Relaxed structures: Immm Ti3B4(001) on Fm-3m NaF(100)

9 cells of Ti3B4(001) on 9 of NaF(100), with [3-10] along [011]; the film is strained by +4.9% and −0.2% in the plane and −0.9% along its normal. The learned potential PET-MAD placed the film on the substrate, for up to three pairs of terminations. DFT then relaxed up to 6 Å on each side of the interface, with the rest of the substrate held and the rest of the film rigid, and the same atoms of each slab alone.

The interface (72 B, 72 F, 72 Na and 54 Ti atoms), relaxed in r2SCAN+rVV10:
270
Lattice="-9.6432 0 0 -3.2144 -9.6432 0 0 0 44.8" pbc="T T F"
F -9.641 -6.431 7.231
F -6.427 -6.431 7.231
F -3.212 -6.431 7.231
F -9.641 -3.216 7.231
F -6.427 -3.216 7.231
F -3.212 -3.216 7.231
F -9.641 -0.002 7.231
F -6.427 -0.002 7.231
F -3.212 -0.002 7.231
Na -11.25 -8.039 7.267
Na -8.035 -8.039 7.267
Na -4.821 -8.039 7.267
Na -11.25 -4.824 7.267
Na -8.035 -4.824 7.267
Na -4.821 -4.824 7.267
Na -8.035 -1.61 7.267
Na -4.821 -1.61 7.267
Na -1.607 -1.61 7.267
Na -12.852 -9.64 9.541
Na -9.637 -9.64 9.541
Na -6.423 -9.64 9.541
F -11.243 -8.032 9.547
F -8.028 -8.032 9.547
F -4.814 -8.032 9.547
Na -9.637 -6.426 9.541
Na -6.423 -6.426 9.541
Na -3.209 -6.426 9.541
F -11.243 -4.818 9.547
F -8.028 -4.818 9.547
F -4.814 -4.818 9.547
Na -9.637 -3.212 9.541
Na -6.423 -3.212 9.541
Na -3.209 -3.212 9.541
F -8.028 -1.603 9.547
F -4.814 -1.603 9.547
F -1.6 -1.603 9.547
Na -11.25 -8.036 11.836
Na -8.036 -8.036 11.836
Na -4.822 -8.036 11.836
F -9.643 -6.429 11.836
F -6.429 -6.429 11.836
F -3.214 -6.429 11.836
Na -8.036 -4.822 11.836
Na -4.822 -4.822 11.836
Na -1.607 -4.822 11.836
F -9.643 -3.214 11.836
F -6.429 -3.214 11.836
F -3.214 -3.214 11.836
Na -8.036 -1.607 11.836
Na -4.822 -1.607 11.836
Na -1.607 -1.607 11.836
F -6.429 0 11.836
F -3.214 0 11.836
F 0 0 11.836
F -11.25 -8.036 14.108
F -8.036 -8.036 14.108
F -4.822 -8.036 14.108
Na -9.643 -6.429 14.108
Na -6.429 -6.429 14.108
Na -3.214 -6.429 14.108
F -8.036 -4.822 14.108
F -4.822 -4.822 14.108
F -1.607 -4.822 14.108
Na -9.643 -3.214 14.108
Na -6.429 -3.214 14.108
Na -3.214 -3.214 14.108
F -8.036 -1.607 14.108
F -4.822 -1.607 14.108
F -1.607 -1.607 14.108
Na -6.429 0 14.108
Na -3.214 0 14.108
Na 0 0 14.108
Na -11.25 -8.036 16.381
Na -8.036 -8.036 16.381
Na -4.822 -8.036 16.381
F -9.643 -6.429 16.381
F -6.429 -6.429 16.381
F -3.214 -6.429 16.381
Na -8.036 -4.822 16.381
Na -4.822 -4.822 16.381
Na -1.607 -4.822 16.381
F -9.643 -3.214 16.381
F -6.429 -3.214 16.381
F -3.214 -3.214 16.381
Na -8.036 -1.607 16.381
Na -4.822 -1.607 16.381
Na -1.607 -1.607 16.381
F -6.429 0 16.381
F -3.214 0 16.381
F 0 0 16.381
Na -3.251 -9.631 18.643
F -11.276 -7.993 18.63
F -4.801 -4.867 18.648
F -8.038 -4.835 18.636
Na -9.651 -3.208 18.601
Na -6.413 -3.219 18.592
F -8.029 -1.563 18.578
Na -9.64 -9.589 18.655
F -8.017 -7.987 18.702
F -4.872 -8.028 18.721
Na -9.642 -6.396 18.678
Na -6.429 -6.393 18.691
Na -3.243 -6.429 18.672
F -1.639 -4.831 18.668
Na -3.264 -3.207 18.708
F -4.846 -1.562 18.686
F -1.653 -1.589 18.664
Na -3.255 0.001 18.717
F -6.291 -3.41 20.701
Na -11.327 -7.923 20.831
F -9.609 -3.18 20.761
Na -8.103 -1.54 20.755
F -3.283 -9.593 20.899
F -9.691 -9.344 20.912
Na -11.22 -4.759 20.928
Na -7.992 -4.697 20.94
Na -1.641 -1.68 20.938
Na -4.915 -8.104 21.01
Na -8.074 -7.9 20.992
F -9.637 -6.316 21.038
Na -4.773 -4.877 21.012
F -3.254 -3.251 21.009
Na -5.069 -1.606 21.042
F -3.281 -6.494 21.12
F -6.576 -9.64 21.224
F -6.432 -6.431 21.248
F -7.004 -1.734 22.479
Na -10.333 -9.128 23.253
Na -7.295 -9.473 23.575
Na -6.44 -6.337 23.626
Na -9.361 -5.484 23.644
Na -3.538 -7.284 23.679
Na -2.578 -4.032 23.722
Na -5.606 -2.959 23.697
Na -8.568 -2.393 23.676
Na -1.448 -0.88 23.843
F -5.453 -8.368 23.91
F -8.389 -7.506 23.872
F -4.528 -5.178 23.904
F -7.383 -4.361 23.937
F -12.373 -9.405 23.996
F -11.309 -6.335 23.984
F -3.498 -1.967 23.975
F -5.822 -0.769 24.266
Ti -12.325 -9.512 26.061
Ti -5.563 -8.427 26.083
Ti -8.422 -7.414 26.053
Ti -11.278 -6.313 26.051
Ti -4.508 -5.221 26.059
Ti -7.38 -4.181 26.057
Ti -10.228 -3.097 26.122
Ti -3.418 -2.011 26.07
Ti -6.261 -0.921 26.128
B -10.384 -8.446 26.745
B -3.599 -7.361 26.72
B -6.465 -6.312 26.715
B -9.325 -5.251 26.729
B -2.543 -4.166 26.733
B -5.399 -3.096 26.725
B -8.243 -2.018 26.729
B -1.456 -0.933 26.735
B -7.503 -9.492 26.759
B -11.816 -7.905 27.633
B -5.03 -6.831 27.631
B -7.894 -5.782 27.625
B -10.757 -4.716 27.637
B -3.968 -3.627 27.633
B -6.824 -2.569 27.638
B -9.67 -1.468 27.637
B -2.878 -0.4 27.648
B -8.95 -8.967 27.654
Ti -4.134 -8.974 28.517
Ti -6.993 -7.903 28.523
Ti -9.853 -6.84 28.519
Ti -3.072 -5.769 28.515
Ti -5.934 -4.697 28.509
Ti -8.786 -3.633 28.519
Ti -1.999 -2.55 28.521
Ti -4.847 -1.482 28.522
Ti -7.71 -0.405 28.532
B -8.958 -8.977 29.416
B -11.819 -7.906 29.405
B -5.032 -6.834 29.403
B -7.891 -5.77 29.402
B -10.749 -4.7 29.405
B -3.965 -3.627 29.403
B -6.82 -2.555 29.406
B -9.675 -1.479 29.405
B -2.885 -0.405 29.412
B -7.53 -9.515 30.331
B -10.39 -8.442 30.328
B -3.604 -7.372 30.325
B -6.461 -6.301 30.325
B -9.319 -5.234 30.326
B -2.534 -4.161 30.324
B -5.391 -3.089 30.326
B -8.247 -2.017 30.326
B -1.459 -0.942 30.329
Ti -12.354 -9.516 31.01
Ti -5.568 -8.445 31.01
Ti -8.425 -7.373 31.01
Ti -11.283 -6.302 31.01
Ti -4.497 -5.231 31.01
Ti -7.354 -4.159 31.01
Ti -10.211 -3.087 31.01
Ti -3.425 -2.016 31.01
Ti -6.282 -0.945 31.01
Ti -7.532 -9.516 32.801
Ti -10.389 -8.445 32.801
Ti -3.603 -7.373 32.801
Ti -6.46 -6.302 32.801
Ti -9.317 -5.23 32.801
Ti -2.531 -4.159 32.801
Ti -5.389 -3.087 32.801
Ti -8.246 -2.016 32.801
Ti -1.46 -0.944 32.801
B -12.353 -9.514 33.483
B -5.567 -8.442 33.483
B -8.425 -7.371 33.483
B -11.282 -6.299 33.483
B -4.496 -5.228 33.483
B -7.353 -4.156 33.483
B -10.21 -3.085 33.483
B -3.424 -2.014 33.483
B -6.282 -0.942 33.483
B -4.139 -8.979 34.394
B -6.996 -7.908 34.394
B -9.854 -6.836 34.394
B -3.067 -5.765 34.394
B -5.925 -4.693 34.394
B -8.782 -3.622 34.394
B -1.996 -2.55 34.394
B -4.853 -1.479 34.394
B -7.71 -0.408 34.394
Ti -8.962 -8.979 35.291
Ti -11.819 -7.908 35.291
Ti -5.033 -6.836 35.291
Ti -7.891 -5.765 35.291
Ti -10.748 -4.694 35.291
Ti -3.962 -3.622 35.291
Ti -6.819 -2.551 35.291
Ti -9.676 -1.479 35.291
Ti -2.89 -0.408 35.291
B -4.14 -8.979 36.151
B -6.997 -7.907 36.151
B -9.854 -6.836 36.151
B -3.068 -5.764 36.151
B -5.925 -4.693 36.151
B -8.783 -3.621 36.151
B -1.997 -2.55 36.151
B -4.854 -1.478 36.151
B -7.711 -0.407 36.151
B -12.354 -9.514 37.079
B -5.568 -8.443 37.079
B -8.425 -7.372 37.079
B -11.283 -6.3 37.079
B -4.497 -5.229 37.079
B -7.354 -4.157 37.079
B -10.211 -3.086 37.079
B -3.425 -2.014 37.079
B -6.282 -0.943 37.079
Ti -7.533 -9.514 37.688
Ti -10.39 -8.442 37.688
Ti -3.604 -7.371 37.688
Ti -6.462 -6.299 37.688
Ti -9.319 -5.228 37.688
Ti -2.533 -4.157 37.688
Ti -5.39 -3.085 37.688
Ti -8.247 -2.014 37.688
Ti -1.462 -0.942 37.688

The strained slab of Immm Ti3B4(001) alone (72 B and 54 Ti atoms), relaxed in r2SCAN+rVV10:
126
Lattice="-9.6432 0 0 -3.2144 -9.6432 0 0 0 25.6" pbc="T T F"
Ti -12.351 -9.49 6.994
Ti -5.565 -8.419 6.994
Ti -8.423 -7.347 6.994
Ti -11.28 -6.276 6.994
Ti -4.494 -5.204 6.994
Ti -7.351 -4.133 6.994
Ti -10.209 -3.061 6.994
Ti -3.423 -1.99 6.994
Ti -6.28 -0.918 6.994
B -7.53 -9.49 7.637
B -10.387 -8.419 7.637
B -3.601 -7.347 7.637
B -6.458 -6.276 7.637
B -9.316 -5.204 7.637
B -2.53 -4.133 7.637
B -5.387 -3.061 7.637
B -8.244 -1.99 7.637
B -1.458 -0.918 7.637
B -8.958 -8.954 8.538
B -11.816 -7.883 8.538
B -5.03 -6.811 8.538
B -7.887 -5.74 8.538
B -10.744 -4.668 8.538
B -3.958 -3.597 8.538
B -6.815 -2.526 8.538
B -9.673 -1.454 8.538
B -2.887 -0.383 8.538
Ti -4.137 -8.954 9.408
Ti -6.994 -7.883 9.408
Ti -9.851 -6.812 9.408
Ti -3.065 -5.74 9.408
Ti -5.923 -4.669 9.408
Ti -8.78 -3.597 9.408
Ti -1.994 -2.526 9.408
Ti -4.851 -1.454 9.408
Ti -7.708 -0.383 9.408
B -8.958 -8.954 10.306
B -11.816 -7.883 10.306
B -5.03 -6.812 10.306
B -7.887 -5.74 10.306
B -10.744 -4.669 10.306
B -3.958 -3.597 10.306
B -6.815 -2.526 10.306
B -9.673 -1.454 10.306
B -2.887 -0.383 10.306
B -7.53 -9.49 11.226
B -10.387 -8.419 11.226
B -3.601 -7.347 11.226
B -6.458 -6.276 11.226
B -9.316 -5.204 11.226
B -2.53 -4.133 11.226
B -5.387 -3.061 11.226
B -8.244 -1.99 11.226
B -1.458 -0.918 11.226
Ti -12.351 -9.49 11.905
Ti -5.565 -8.419 11.905
Ti -8.423 -7.347 11.905
Ti -11.28 -6.276 11.905
Ti -4.494 -5.204 11.905
Ti -7.351 -4.133 11.905
Ti -10.209 -3.061 11.905
Ti -3.423 -1.99 11.905
Ti -6.28 -0.918 11.905
Ti -7.529 -9.49 13.696
Ti -10.386 -8.418 13.696
Ti -3.6 -7.347 13.696
Ti -6.457 -6.276 13.696
Ti -9.315 -5.204 13.696
Ti -2.529 -4.133 13.696
Ti -5.386 -3.061 13.696
Ti -8.243 -1.99 13.696
Ti -1.457 -0.918 13.696
B -12.351 -9.488 14.377
B -5.565 -8.416 14.377
B -8.422 -7.345 14.377
B -11.279 -6.273 14.377
B -4.493 -5.202 14.377
B -7.35 -4.13 14.377
B -10.208 -3.059 14.377
B -3.422 -1.987 14.377
B -6.279 -0.916 14.377
B -4.136 -8.953 15.288
B -6.993 -7.882 15.288
B -9.851 -6.81 15.288
B -3.065 -5.739 15.288
B -5.922 -4.667 15.288
B -8.779 -3.596 15.288
B -1.993 -2.524 15.288
B -4.851 -1.453 15.288
B -7.708 -0.381 15.288
Ti -8.959 -8.953 16.186
Ti -11.816 -7.882 16.186
Ti -5.031 -6.81 16.186
Ti -7.888 -5.739 16.186
Ti -10.745 -4.667 16.186
Ti -3.959 -3.596 16.186
Ti -6.816 -2.524 16.186
Ti -9.674 -1.453 16.186
Ti -2.888 -0.381 16.186
B -4.137 -8.952 17.045
B -6.994 -7.881 17.045
B -9.851 -6.81 17.045
B -3.066 -5.738 17.045
B -5.923 -4.667 17.045
B -8.78 -3.595 17.045
B -1.994 -2.524 17.045
B -4.851 -1.452 17.045
B -7.708 -0.381 17.045
B -12.351 -9.488 17.974
B -5.565 -8.417 17.974
B -8.423 -7.345 17.974
B -11.28 -6.274 17.974
B -4.494 -5.202 17.974
B -7.351 -4.131 17.974
B -10.208 -3.059 17.974
B -3.422 -1.988 17.974
B -6.28 -0.917 17.974
Ti -7.53 -9.488 18.583
Ti -10.388 -8.416 18.583
Ti -3.602 -7.345 18.583
Ti -6.459 -6.273 18.583
Ti -9.316 -5.202 18.583
Ti -2.53 -4.13 18.583
Ti -5.388 -3.059 18.583
Ti -8.245 -1.987 18.583
Ti -1.459 -0.916 18.583
